Relaxed structures: GaN/In0.0625Al0.8125Ga0.125N on GaN(10−10)

Each layer is strained to the substrate's lattice, and an alloy is one quasirandom cell.

Bulk In0.0625Al0.8125Ga0.125N, strained in its (10-10) plane (13 Al, 2 Ga, 1 In and 16 N atoms), relaxed in r2SCAN+rVV10:
32
Lattice="10.362 0 0 0 6.364 0 0 -3.182 5.3741" pbc="T T T"
N 0.657 1.59 0.906
In 3.912 1.587 0.916
N 6.042 1.554 0.893
Al 9.069 1.583 0.893
N 0.633 4.775 0.891
Al 3.853 4.779 0.907
N 5.803 4.814 0.893
Al 9.077 4.777 0.885
N 8.495 3.19 1.744
Al 1.247 -0.017 1.797
Al 6.527 -0.021 1.801
N 8.458 -0.015 1.784
Al 1.258 3.2 1.789
Ga 6.523 3.207 1.796
N 3.166 3.309 1.844
N 3.151 -0.125 1.85
N 0.627 0.01 3.601
Al 3.862 -0.016 3.579
N 5.825 -0.007 3.589
Al 9.067 0.005 3.589
N 0.695 3.173 3.603
Al 3.849 3.2 3.584
N 5.806 3.191 3.631
Ga 9.085 3.171 3.598
N 3.165 -1.585 4.337
Al 1.263 -1.583 4.462
Al 6.514 -1.589 4.455
N 8.434 -1.559 4.471
Al 1.296 1.584 4.476
N 3.246 1.587 4.461
Al 6.445 1.589 4.475
N 8.382 1.553 4.486

A superlattice of the two layers (26 Al, 36 Ga, 2 In and 64 N atoms), relaxed in r2SCAN:
128
Lattice="10.362 0 0 0 6.364 0 0 0 21.7708" pbc="T T T"
N 0.662 1.592 0.873
Ga 3.887 1.592 0.926
N 5.849 1.595 0.881
Ga 9.061 1.595 0.902
N 0.668 4.771 0.864
Ga 3.883 4.771 0.899
N 5.847 4.768 0.872
Ga 9.063 4.767 0.896
Ga 1.289 3.182 1.813
N 3.247 3.186 1.831
Ga 6.476 3.184 1.818
N 8.432 3.183 1.834
Ga 1.29 6.363 1.808
N 3.249 6.359 1.827
Ga 6.475 6.361 1.809
N 8.433 6.361 1.819
N 0.658 0.001 3.651
Ga 3.888 0 3.659
N 5.842 0 3.653
Ga 9.067 0 3.661
N 0.658 3.181 3.655
Ga 3.887 3.182 3.661
N 5.841 3.182 3.658
Ga 9.068 3.181 3.668
Ga 1.295 1.59 4.579
N 3.249 1.59 4.578
Ga 6.478 1.591 4.58
N 8.431 1.59 4.591
Ga 1.294 4.774 4.574
N 3.247 4.774 4.566
Ga 6.48 4.773 4.576
N 8.431 4.774 4.586
N 0.66 1.592 6.423
Ga 3.885 1.592 6.417
N 5.84 1.593 6.422
Ga 9.068 1.591 6.433
N 0.655 4.773 6.413
Ga 3.89 4.773 6.392
N 5.843 4.772 6.416
Ga 9.067 4.773 6.426
Ga 1.297 3.187 7.342
N 3.251 3.198 7.314
Ga 6.478 3.185 7.345
N 3.25 6.349 7.311
Ga 1.297 6.359 7.34
Ga 6.478 6.363 7.338
N 8.431 3.184 7.357
N 8.43 6.362 7.353
Ga 3.886 3.204 9.147
Ga 3.885 6.345 9.143
N 5.847 0.003 9.18
N 0.657 3.2 9.182
N 5.849 3.182 9.194
Ga 9.07 3.195 9.199
N 0.657 6.347 9.179
Ga 9.07 6.351 9.191
N 3.19 1.592 9.929
Ga 1.256 1.591 10.091
Ga 6.535 1.587 10.088
N 8.489 1.588 10.134
Ga 1.301 4.775 10.129
N 3.273 4.776 10.146
Ga 6.472 4.78 10.126
N 8.436 4.777 10.155
In 3.894 1.586 11.906
Al 9.073 1.579 11.935
Al 9.077 4.783 11.933
N 0.65 1.589 11.977
N 6.018 1.552 11.954
N 0.618 4.776 11.973
Al 3.856 4.781 11.955
N 5.791 4.818 11.967
Al 1.261 3.2 12.837
Ga 6.516 3.205 12.84
N 8.486 3.189 12.771
Al 1.25 6.348 12.849
Al 6.522 6.346 12.849
N 8.448 6.353 12.824
N 3.164 3.301 12.873
N 3.148 6.247 12.882
N 0.623 0.01 14.646
Al 9.061 0.006 14.625
N 0.691 3.173 14.646
Al 3.845 3.196 14.619
Ga 9.078 3.173 14.629
Al 3.858 6.352 14.615
N 5.819 6.358 14.631
N 5.8 3.19 14.673
N 3.164 4.779 15.38
Al 1.292 1.584 15.514
N 3.241 1.587 15.501
Al 6.439 1.589 15.511
N 8.377 1.555 15.513
Al 1.261 4.78 15.501
Al 6.504 4.776 15.493
N 8.426 4.806 15.503
N 0.627 1.592 17.297
Al 3.849 1.595 17.32
N 5.797 1.631 17.3
Al 9.072 1.595 17.283
N 6.029 4.737 17.303
N 0.657 4.771 17.319
In 3.897 4.767 17.349
Al 9.065 4.765 17.296
N 8.489 0.01 18.137
Al 1.252 0.022 18.197
Ga 6.516 0.026 18.202
Al 1.241 3.159 18.203
Al 6.519 3.16 18.201
N 8.452 3.166 18.174
N 3.159 0.14 18.276
N 3.142 3.04 18.281
N 0.689 0.002 20.008
Al 3.848 0.028 20.019
N 5.792 0.003 20.034
Ga 9.073 0.001 19.992
N 0.62 3.178 20.004
Al 3.861 3.152 20.01
N 5.808 3.177 19.978
Al 9.056 3.177 19.976
N 8.367 1.627 20.84
N 8.367 4.733 20.831
N 3.22 4.766 20.817
Al 1.291 1.599 20.867
N 3.213 1.596 20.881
Al 6.447 1.598 20.864
Al 1.291 4.764 20.852
Al 6.444 4.764 20.853
